Relaxed surfaces of ThB4O8 (Pnma)

Miller indices refer to the conventional cell with roughly a = 7.7 Å, b = 7.3 Å, c = 8.3 Å. A slab's termination, or an adsorbate's site, needn't be the most stable one. Unless it was free, the lattice is the bulk crystal's, which may come from another functional.

A (010) slab (32 B, 64 O and 8 Th atoms), relaxed in r2SCAN:
104
Lattice="7.6671 0 0 0 8.3468 0 0 0 30.2203" pbc="T T F"
O 2.628 4.767 7.756
O 6.462 7.753 7.756
O 6.826 1.801 7.974
O 2.993 2.372 7.974
O 6.772 5.382 8.212
O 2.938 7.138 8.212
B 6.266 0.639 8.323
B 2.433 3.535 8.323
B 3.133 5.828 8.488
B 6.966 6.693 8.488
Th 2.894 0.636 9.416
O 5.332 0.716 9.44
O 1.498 3.458 9.44
Th 6.727 3.537 9.416
O 3.875 5.449 9.61
O 0.042 7.071 9.61
O 7.1 1.497 10.834
O 3.266 2.677 10.834
B 5.918 0.691 10.864
B 2.084 3.482 10.864
B 3.392 5.757 10.912
B 7.226 6.763 10.912
O 6.728 5.345 11.028
O 2.895 7.175 11.028
O 2.291 4.849 11.323
O 6.125 7.671 11.323
O 1.593 0.673 11.483
O 5.426 3.5 11.483
O 4.817 1.163 11.736
O 0.984 3.011 11.736
B 0.486 1.596 11.895
B 4.319 2.578 11.895
B 5.621 4.86 11.922
O 4.441 5.663 11.914
O 0.607 6.858 11.914
B 1.788 7.661 11.922
O 7.65 1.332 13.199
O 3.816 2.841 13.199
Th 0.928 4.927 13.26
O 6.203 5.066 13.284
O 2.37 7.454 13.284
Th 4.761 7.593 13.26
B 0.479 1.597 14.499
B 4.313 2.577 14.499
B 5.583 4.88 14.63
B 1.75 7.64 14.63
O 4.828 1.161 14.653
O 0.994 3.013 14.653
O 4.41 5.689 14.681
O 0.577 6.831 14.681
O 1.563 0.681 14.976
O 5.397 3.492 14.976
O 2.271 4.855 15.244
O 6.104 7.665 15.244
O 7.09 1.516 15.539
O 3.257 2.658 15.539
B 5.917 0.707 15.59
B 2.084 3.466 15.59
O 6.673 5.334 15.568
O 2.839 7.186 15.568
B 3.354 5.77 15.722
B 7.188 6.75 15.722
O 5.298 0.893 16.936
O 1.464 3.281 16.936
Th 2.906 0.753 16.961
Th 6.739 3.42 16.961
O 3.851 5.506 17.021
O 0.017 7.014 17.021
B 5.879 0.686 18.299
O 7.06 1.489 18.306
O 3.226 2.684 18.306
B 2.046 3.487 18.299
B 3.348 5.769 18.325
B 7.182 6.751 18.325
O 6.683 5.336 18.484
O 2.85 7.184 18.484
O 2.241 4.846 18.737
O 6.074 7.674 18.737
O 1.543 0.676 18.897
O 5.376 3.498 18.897
O 4.773 1.172 19.193
O 0.939 3.002 19.193
B 0.441 1.584 19.308
B 4.275 2.59 19.308
B 5.583 4.864 19.357
O 4.401 5.67 19.386
O 0.567 6.85 19.386
B 1.749 7.656 19.357
O 7.625 1.276 20.61
O 3.792 2.898 20.61
Th 0.94 4.809 20.804
O 6.169 4.889 20.78
O 2.335 7.631 20.78
Th 4.773 7.711 20.804
B 0.701 1.654 21.732
B 4.534 2.519 21.732
B 5.234 4.812 21.897
B 1.401 7.708 21.897
O 4.729 1.209 22.008
O 0.895 2.964 22.008
O 4.674 5.975 22.246
O 0.841 6.546 22.246
O 1.205 0.594 22.465
O 5.039 3.579 22.465

A (100) slab (32 B, 64 O and 8 Th atoms), relaxed in r2SCAN:
104
Lattice="7.4519 0 0 0 8.3468 0 0 0 31.0038" pbc="T T F"
O 5.589 7.059 7.959
O 4.217 1.628 8.368
O 6.961 1.628 8.368
B 4.439 6.705 8.62
B 6.739 6.705 8.62
Th 5.589 3.248 8.746
O 4.15 5.389 8.814
O 7.028 5.389 8.814
O 0.051 7.711 9.166
O 3.675 7.711 9.166
B 4.203 0.773 9.447
B 6.975 0.773 9.447
O 1.863 5.198 9.351
B 0.567 4.904 9.884
B 3.159 4.904 9.884
O 5.589 0.696 10.114
O 0.143 3.531 10.074
O 3.583 3.531 10.074
O 0.409 1.161 10.61
O 3.317 1.161 10.61
Th 1.863 7.556 10.791
B 0.579 2.59 11.132
B 3.147 2.59 11.132
O 0.432 5.72 11.085
O 3.294 5.72 11.085
O 5.589 5.514 11.639
O 1.863 2.827 11.658
O 4.185 2.675 12.2
O 6.993 2.675 12.2
B 4.304 5.776 12.154
B 6.874 5.776 12.154
Th 5.589 0.778 12.523
O 4.153 7.193 12.664
O 7.025 7.193 12.664
O 3.854 4.857 13.235
O 7.324 4.857 13.235
O 1.863 7.39 13.179
B 4.222 3.466 13.396
B 6.956 3.466 13.396
B 0.491 7.643 13.761
B 3.235 7.643 13.761
O 0.141 0.688 13.896
O 3.585 0.688 13.896
O 5.589 3.242 13.988
O 0.422 3.018 14.495
O 3.304 3.018 14.495
Th 1.863 4.958 14.604
B 0.579 1.596 14.993
B 3.147 1.596 14.993
O 0.453 6.856 14.952
O 3.273 6.856 14.952
O 1.863 1.329 15.505
O 5.589 7.018 15.499
B 4.305 6.751 16.011
B 6.873 6.751 16.011
O 4.179 1.49 16.051
O 6.999 1.49 16.051
Th 5.589 3.389 16.4
O 4.148 5.329 16.509
O 7.03 5.329 16.509
O 1.863 5.105 17.016
O 3.867 7.658 17.107
O 7.311 7.658 17.107
B 4.217 0.704 17.243
B 6.961 0.704 17.243
B 0.496 4.881 17.608
B 3.23 4.881 17.608
O 5.589 0.956 17.824
O 0.128 3.49 17.769
O 3.598 3.49 17.769
O 0.427 1.153 18.34
O 3.299 1.153 18.34
Th 1.863 7.569 18.481
B 0.578 2.571 18.849
B 3.148 2.571 18.849
O 0.459 5.672 18.803
O 3.267 5.672 18.803
O 5.589 5.52 19.346
O 1.863 2.832 19.364
O 4.158 2.626 19.918
O 7.02 2.626 19.918
B 4.304 5.757 19.872
B 6.873 5.757 19.872
Th 5.589 0.79 20.212
O 4.134 7.186 20.394
O 7.043 7.186 20.394
O 3.869 4.816 20.93
O 7.309 4.816 20.93
O 1.863 7.651 20.89
B 4.293 3.443 21.12
B 6.885 3.443 21.12
B 0.477 7.574 21.557
B 3.249 7.574 21.557
O 5.589 3.149 21.653
O 3.777 0.636 21.838
O 7.401 0.636 21.838
O 0.424 2.957 22.19
O 3.302 2.957 22.19
Th 1.863 5.099 22.258
B 0.713 1.641 22.384
B 3.013 1.641 22.384
O 0.491 6.719 22.636
O 3.235 6.719 22.636
O 1.863 1.288 23.044

A (001) slab (32 B, 64 O and 8 Th atoms), relaxed in r2SCAN with the first 49 atoms held:
104
Lattice="7.4519 0 0 0 7.6671 0 0 0 32.1523" pbc="T T F"
O 0.462 7.112 12.146
O 3.264 7.112 12.146
B 4.306 0.493 12.255
B 6.872 0.493 12.255
B 4.306 4.326 13.244
B 6.872 4.326 13.244
O 0.462 3.279 13.353
O 3.264 3.279 13.353
O 5.589 3.809 13.516
O 4.154 0.99 13.677
O 7.024 0.99 13.677
O 1.863 1.486 13.883
B 0.498 2.08 14.13
B 3.228 2.08 14.13
O 3.878 5.435 14.148
O 7.3 5.435 14.148
Th 1.863 6.749 14.055
O 0.152 2.232 15.524
O 3.574 2.232 15.524
B 4.224 5.587 15.543
B 6.954 5.587 15.543
Th 5.589 0.918 15.618
O 5.589 6.181 15.79
O 0.428 6.677 15.996
O 3.298 6.677 15.996
O 1.863 3.858 16.157
O 4.188 4.388 16.32
O 6.99 4.388 16.32
B 0.58 3.341 16.429
B 3.146 3.341 16.429
B 0.58 7.174 17.418
B 3.146 7.174 17.418
O 4.188 0.555 17.526
O 6.99 0.555 17.526
O 1.863 0.025 17.69
O 0.428 2.844 17.851
O 3.298 2.844 17.851
O 5.589 2.347 18.056
Th 5.589 4.751 18.228
B 4.224 1.754 18.303
B 6.954 1.754 18.303
O 0.152 6.066 18.322
O 3.574 6.066 18.322
O 3.878 1.601 19.698
O 7.3 1.601 19.698
B 0.498 5.913 19.716
B 3.228 5.913 19.716
Th 1.863 2.916 19.791
O 1.863 5.32 19.964
O 1.863 3.854 7.849
O 4.197 4.323 7.95
O 6.981 4.323 7.95
B 0.608 3.665 8.357
B 3.118 3.665 8.357
O 4.163 0.56 9.209
O 7.015 0.56 9.209
O 1.863 0.181 9.445
O 0.464 2.858 9.527
O 3.262 2.858 9.527
B 0.573 7.389 9.512
B 3.152 7.389 9.512
Th 5.589 4.783 9.604
O 5.589 2.406 9.822
B 4.282 1.783 9.942
B 6.896 1.783 9.942
O 0.273 6.105 9.974
O 3.453 6.105 9.974
O 3.862 1.593 11.35
O 7.315 1.593 11.35
B 0.495 5.867 11.421
B 3.231 5.867 11.421
Th 1.863 2.885 11.496
O 1.863 5.297 11.706
O 4.161 4.82 11.799
O 7.017 4.82 11.799
O 5.589 7.648 11.985
O 4.156 4.821 20.174
O 7.022 4.821 20.174
O 5.589 7.639 20.326
O 0.459 7.109 20.5
O 3.267 7.109 20.5
B 4.305 0.497 20.599
B 6.873 0.497 20.599
B 4.299 4.282 21.578
B 6.879 4.282 21.578
O 0.466 3.26 21.69
O 3.26 3.26 21.69
O 5.589 3.792 21.851
O 4.141 0.984 22.005
O 7.037 0.984 22.005
Th 1.863 6.917 22.446
O 1.863 1.564 22.5
O 3.822 5.35 22.531
O 7.356 5.35 22.531
B 0.455 2.142 22.593
B 3.271 2.142 22.593
B 4.299 5.999 23.632
B 6.879 5.999 23.632
Th 5.589 1.116 23.874
O 3.825 2.348 23.871
O 7.353 2.348 23.871
O 5.589 5.943 24.119
O 0.221 6.954 24.159
O 3.505 6.954 24.159

A (110) slab (32 B, 64 O and 8 Th atoms), relaxed in r2SCAN:
104
Lattice="8.3468 0 0 0 10.6918 0 0 0 26.197" pbc="T T F"
O 4.899 5.058 7.841
O 5.389 7.429 7.76
O 0.852 7.644 7.998
O 2.657 10.617 8.247
B 5.207 6.239 8.392
O 6.797 2.713 8.536
Th 0.617 9.739 8.497
B 3.488 0.899 8.623
B 5.09 8.488 8.6
O 0.687 1.679 8.72
O 3.005 2.247 8.693
O 6.03 9.466 8.803
B 1.668 2.615 8.871
O 4.81 0.902 8.994
B 0.536 6.799 9.039
O 1.375 3.87 9.207
B 7.67 1.955 9.282
O 3.913 8.477 9.254
O 7.585 6.712 9.389
O 7.243 0.536 9.496
Th 5.069 3.592 9.478
B 5.853 0.003 9.562
O 1.559 6.136 9.77
O 5.294 6.22 9.848
B 1.645 4.739 10.295
O 1.229 8.696 10.299
B 6.785 6.148 10.433
O 6.929 4.677 10.458
O 7.793 2.477 10.714
O 3.037 4.627 10.807
O 5.605 0.006 11.024
Th 3.265 7.399 10.999
B 7.757 3.864 11.263
O 0.731 4.481 11.448
B 0.755 9.005 11.624
O 6.906 6.736 11.709
O 7.66 9.12 11.749
O 3.434 9.808 11.68
B 2.521 0.119 11.79
O 1.189 10.471 11.778
O 2.868 1.419 11.884
O 4.886 3.976 12.001
O 5.296 8.492 11.973
B 4.872 9.893 11.96
B 3.516 4.386 12.204
B 6.715 8.04 12.221
Th 7.482 0.824 12.361
O 1.467 8.117 12.495
O 7.232 3.628 12.663
O 3.234 5.739 12.867
O 2.738 3.493 13.032
B 2.577 2.051 13.144
B 5.77 3.447 13.053
O 5.609 2.005 13.165
O 5.113 10.451 13.33
O 1.115 1.87 13.534
O 6.88 8.072 13.702
Th 0.865 4.674 13.836
B 4.831 1.112 13.993
B 1.631 8.15 13.976
O 3.461 1.522 14.196
B 3.475 6.297 14.237
O 3.051 7.698 14.224
O 5.479 4.079 14.313
B 5.826 5.379 14.407
O 7.158 5.719 14.419
O 0.687 7.07 14.448
O 4.913 6.382 14.517
O 1.441 9.453 14.488
B 7.592 7.185 14.573
O 7.616 1.017 14.749
B 0.589 1.634 14.934
O 2.741 5.492 15.173
Th 5.082 8.791 15.198
O 5.31 0.871 15.39
O 0.554 3.021 15.483
O 1.418 0.821 15.739
B 1.562 10.042 15.764
B 6.701 0.759 15.902
O 7.118 7.493 15.898
O 3.052 9.97 16.349
O 6.788 10.054 16.427
B 2.494 5.495 16.635
Th 3.278 1.906 16.72
O 1.104 4.962 16.701
O 0.761 9.478 16.808
B 0.677 3.543 16.915
O 4.434 7.713 16.943
O 6.972 1.628 16.99
O 3.536 4.596 17.203
B 7.811 9.391 17.158
B 6.679 2.883 17.326
O 2.317 6.724 17.394
O 5.342 3.251 17.504
O 7.66 3.819 17.477
B 4.858 4.599 17.574
B 3.257 7.702 17.597
O 1.55 2.785 17.661
Th 7.73 6.451 17.7
B 3.14 9.951 17.806
O 5.689 5.573 17.95
O 7.495 8.545 18.199
O 3.448 0.44 18.356
O 2.958 8.761 18.437
